Relaxed structures: R3m NiS(11-20) on Im-3m W(110)

2 cells of NiS(11-20) on 5 of W(110), with [0001] along [001]; the film is strained by +4.2% and −0.7% in the plane and −0.9% along its normal. The learned potential PET-MAD placed the film on the substrate, for up to three pairs of terminations. DFT then relaxed up to 6 Å on each side of the interface, with the rest of the substrate held and the rest of the film rigid, and the same atoms of each slab alone.

The interface (18 Ni, 18 S and 30 W atoms), relaxed in r2SCAN+rVV10:
66
Lattice="1.8238 2.5792 0 -10.0307 5.1584 0 0 0 40.32" pbc="T T F"
W -1.823 1.292 7.148
W 0.913 1.292 7.148
W -5.47 3.871 7.148
W -2.735 3.872 7.148
W -6.382 6.451 7.148
W 0.001 0.001 9.299
W -3.646 2.58 9.299
W -0.911 2.58 9.299
W -7.294 5.16 9.299
W -4.558 5.16 9.299
W -1.824 1.29 11.527
W 0.912 1.29 11.527
W -5.471 3.869 11.527
W -2.736 3.869 11.527
W -6.383 6.448 11.527
W -0.004 0.002 13.775
W -3.64 2.574 13.761
W -0.915 2.581 13.788
W -7.31 5.168 13.759
W -4.563 5.16 13.755
W -5.479 3.871 15.927
W -1.831 1.293 16.038
W 0.89 1.305 16.016
W -2.719 3.858 16.027
W -6.392 6.455 16.019
W -4.595 5.184 18.117
W -3.673 2.593 18.222
W -7.321 5.174 18.242
W -8.164 7.712 18.171
W -0.928 2.59 18.427
S -5.619 3.97 19.943
Ni -3.211 4.202 20.052
Ni -9.071 6.425 20.092
S -1.362 0.951 20.277
S -7.94 5.633 21.734
S -2.563 3.734 22.017
Ni -2.193 1.515 22.392
Ni -5.929 6.151 22.448
S -5.813 4.128 23.288
S -0.414 2.157 23.562
Ni -4.003 2.856 23.577
Ni -8.876 5.796 23.739
Ni -2.233 1.721 24.867
Ni -7.178 4.556 24.956
S -2.719 3.905 25.156
S -7.541 6.731 25.198
S -1.019 1.466 26.726
S -6.035 4.045 26.726
Ni 1.246 1.814 27.062
Ni -3.769 4.393 27.062
S -3.817 2.331 28.304
Ni -0.492 3.136 28.303
S -8.832 4.91 28.304
Ni -5.508 5.715 28.303
Ni 1.232 1.765 29.521
Ni -3.784 4.344 29.521
S -1.008 1.559 29.852
S -6.024 4.139 29.852
S -2.977 3.823 31.529
S -7.992 6.403 31.529
Ni -1.643 2.176 31.848
Ni -6.658 4.755 31.848
Ni 0.186 0.659 32.402
Ni -4.829 3.239 32.402
S -0.029 2.826 33.164
S -5.045 5.405 33.164

The strained slab of R3m NiS(11-20) alone (18 Ni and 18 S atoms), relaxed in r2SCAN+rVV10:
36
Lattice="1.8238 2.5792 0 -10.0307 5.1584 0 0 0 25.92" pbc="T T F"
S -1.304 1.241 6.579
S -6.37 3.63 6.581
Ni 0.677 1.765 7.305
Ni -4.42 4.169 7.343
S -9.16 4.854 7.909
S -2.396 4.68 7.996
Ni -2.18 1.554 8.561
Ni -7.228 4.111 8.552
S -5.519 4.772 9.715
S -0.484 2.214 9.755
Ni -3.948 3.184 9.876
Ni -8.993 5.75 9.888
Ni -2.222 1.841 11.04
Ni -7.237 4.435 11.044
S -2.644 4.057 11.365
S -7.667 6.635 11.358
S -1.052 1.495 12.9
S -6.067 4.074 12.9
Ni 1.214 1.843 13.235
Ni -3.801 4.422 13.235
S -3.849 2.361 14.478
Ni -0.524 3.165 14.477
S -8.864 4.94 14.478
Ni -5.54 5.745 14.477
Ni 1.199 1.794 15.695
Ni -3.816 4.373 15.695
S -1.04 1.589 16.026
S -6.056 4.168 16.026
S -3.009 3.853 17.703
S -8.024 6.432 17.703
Ni -1.675 2.205 18.021
Ni -6.69 4.785 18.021
Ni 0.154 0.689 18.575
Ni -4.861 3.268 18.575
S -0.061 2.856 19.338
S -5.077 5.435 19.338

The interface (18 Ni, 18 S and 30 W atoms), relaxed in r2SCAN+rVV10:
66
Lattice="1.8238 2.5792 0 -10.0307 5.1584 0 0 0 40.32" pbc="T T F"
W -1.823 1.292 7.26
W 0.913 1.292 7.26
W -5.47 3.871 7.26
W -2.735 3.872 7.26
W -6.382 6.451 7.26
W 0.001 0.001 9.411
W -3.646 2.58 9.411
W -0.911 2.58 9.411
W -7.294 5.16 9.411
W -4.558 5.16 9.411
W -1.824 1.29 11.639
W 0.912 1.29 11.639
W -5.471 3.869 11.639
W -2.736 3.869 11.639
W -6.383 6.448 11.639
W -3.655 2.583 13.88
W -0.916 2.58 13.881
W 1.817 2.581 13.876
W -7.303 5.164 13.886
W -4.564 5.159 13.873
W -1.82 1.284 16.11
W 0.904 1.294 16.126
W -5.505 3.889 16.115
W -2.735 3.866 16.104
W -6.403 6.46 16.114
W -3.689 2.604 18.293
W -4.521 5.125 18.279
W -0.889 2.559 18.356
W 1.799 2.591 18.37
W -7.391 5.209 18.38
S -5.843 6.034 20.034
S -2.411 1.708 20.082
Ni 0.768 1.408 20.293
Ni -4.885 3.475 20.395
S -3.374 4.335 21.636
S -7.993 7.601 21.849
Ni -1.58 3.089 21.861
Ni -6.455 6.07 22.15
Ni 0.188 1.919 23.012
Ni -4.701 4.825 23.27
S -2.06 1.51 23.387
S -6.868 4.391 23.478
S -8.594 6.825 24.948
S -3.522 4.299 24.993
Ni -3.111 2.045 25.319
Ni -8.126 4.624 25.319
Ni 0.166 0.788 26.561
S -1.334 2.563 26.562
Ni -4.849 3.368 26.561
S -6.35 5.142 26.562
Ni -3.11 2.044 27.804
Ni -8.125 4.623 27.804
S -3.551 4.275 28.14
S -8.566 6.855 28.14
S -2.022 1.636 29.69
S -7.037 4.215 29.69
Ni 0.271 2.09 29.901
Ni -4.745 4.669 29.901
Ni -1.487 3.132 31.21
Ni -6.502 5.711 31.21
S -3.278 4.309 31.531
S -8.294 6.888 31.531
Ni -0.18 1.15 32.328
Ni -5.196 3.729 32.328
S -0.335 3.197 33.089
S -5.35 5.776 33.089

The strained slab of R3m NiS(11-20) alone (18 Ni and 18 S atoms), relaxed in r2SCAN+rVV10:
36
Lattice="1.8238 2.5792 0 -10.0307 5.1584 0 0 0 26.88" pbc="T T F"
S -0.438 3.248 6.895
S -5.448 5.839 6.898
Ni -0.281 1.192 7.644
Ni -5.287 3.781 7.641
S -3.356 4.351 8.441
S -8.377 6.919 8.44
Ni -1.564 3.165 8.79
Ni -6.581 5.738 8.789
Ni 0.178 2.08 10.081
Ni -4.839 4.656 10.081
S -2.074 1.655 10.305
S -7.091 4.231 10.305
S -3.618 4.271 11.848
S -8.633 6.851 11.848
Ni -3.189 2.052 12.197
Ni -8.205 4.631 12.197
Ni 0.088 0.795 13.439
S -1.413 2.569 13.44
Ni -4.928 3.374 13.439
S -6.428 5.148 13.44
Ni -3.188 2.051 14.682
Ni -8.204 4.63 14.682
S -3.629 4.282 15.018
S -8.645 6.861 15.018
S -2.1 1.643 16.568
S -7.116 4.222 16.568
Ni 0.192 2.097 16.779
Ni -4.823 4.676 16.779
Ni -1.565 3.138 18.088
Ni -6.581 5.717 18.088
S -3.357 4.316 18.409
S -8.372 6.895 18.409
Ni -0.259 1.156 19.206
Ni -5.274 3.736 19.206
S -0.413 3.204 19.967
S -5.428 5.783 19.967

The interface (18 Ni, 18 S and 30 W atoms), relaxed in r2SCAN+rVV10:
66
Lattice="1.8238 2.5792 0 -10.0307 5.1584 0 0 0 40.32" pbc="T T F"
W -1.823 1.292 7.326
W 0.913 1.292 7.326
W -5.47 3.871 7.326
W -2.735 3.872 7.326
W -6.382 6.451 7.326
W 0.001 0.001 9.477
W -3.646 2.58 9.477
W -0.911 2.58 9.477
W -7.294 5.16 9.477
W -4.558 5.16 9.477
W -1.824 1.29 11.705
W 0.912 1.29 11.705
W -5.471 3.869 11.705
W -2.736 3.869 11.705
W -6.383 6.448 11.705
W -3.659 2.588 13.946
W -0.917 2.578 13.938
W -4.561 5.161 13.949
W -8.204 7.727 13.936
W -7.295 5.159 13.955
W -1.826 1.284 16.139
W -5.491 3.894 16.19
W -2.726 3.866 16.186
W -9.125 6.435 16.171
W -6.394 6.438 16.207
W 1.793 2.541 18.343
W -0.895 2.546 18.399
W -3.665 2.607 18.374
W -4.492 5.164 18.374
W -7.371 5.185 18.505
S -2.292 1.621 20.097
Ni 0.778 1.252 20.236
S -5.8 5.882 20.29
Ni -4.605 3.8 20.532
Ni -7.594 5.235 21.526
S -8.147 7.433 21.828
Ni -2.95 2.663 21.878
S -3.305 4.77 22.003
S -1.515 2.308 23.459
S -6.571 4.882 23.473
Ni 0.741 2.642 23.776
Ni -4.353 5.217 23.869
S -9.375 5.729 25.043
S -4.364 3.16 25.059
Ni -1.004 3.962 25.055
Ni -6.061 6.558 25.067
Ni 0.704 2.65 26.306
Ni -4.311 5.229 26.306
S -1.56 2.302 26.642
S -6.576 4.881 26.642
S -3.158 4.882 28.178
S -8.173 7.462 28.178
Ni -2.728 2.651 28.525
Ni -7.743 5.23 28.525
Ni 0.586 1.424 29.77
S -0.963 3.147 29.754
Ni -4.429 4.003 29.77
S -5.978 5.726 29.754
Ni -2.732 2.648 31.031
Ni -7.747 5.227 31.031
S -3.118 4.995 31.338
S -8.133 7.574 31.338
Ni -0.007 2.648 32.376
Ni -5.022 5.227 32.376
S -1.931 2.085 33.028
S -6.946 4.665 33.028

The strained slab of R3m NiS(11-20) alone (18 Ni and 18 S atoms), relaxed in r2SCAN+rVV10:
36
Lattice="1.8238 2.5792 0 -10.0307 5.1584 0 0 0 25.92" pbc="T T F"
S -2.195 1.197 6.564
S -6.004 5.956 6.662
Ni -0.067 1.648 7.222
Ni -5.779 3.9 7.615
Ni -2.024 3.012 7.81
Ni -7.896 5.329 7.831
S -3.712 4.376 8.087
S -8.249 7.432 8.312
S -1.463 2.468 9.824
S -6.684 4.761 9.751
Ni -4.459 5.049 10.137
Ni 0.727 2.704 10.208
S -4.452 3.047 11.299
Ni -2.845 1.464 11.36
S -9.368 5.748 11.445
Ni -6.091 6.503 11.405
Ni 0.684 2.638 12.641
Ni -4.331 5.217 12.641
S -1.581 2.29 12.976
S -6.596 4.869 12.976
S -3.179 4.87 14.513
S -8.194 7.449 14.513
Ni -2.748 2.638 14.86
Ni -7.764 5.217 14.86
Ni 0.566 1.412 16.105
S -0.983 3.134 16.088
Ni -4.45 3.991 16.105
S -5.999 5.713 16.088
Ni -2.752 2.636 17.366
Ni -7.767 5.215 17.366
S -3.138 4.983 17.672
S -8.153 7.562 17.672
Ni -0.028 2.635 18.71
Ni -5.043 5.214 18.71
S -1.951 2.073 19.362
S -6.967 4.652 19.362
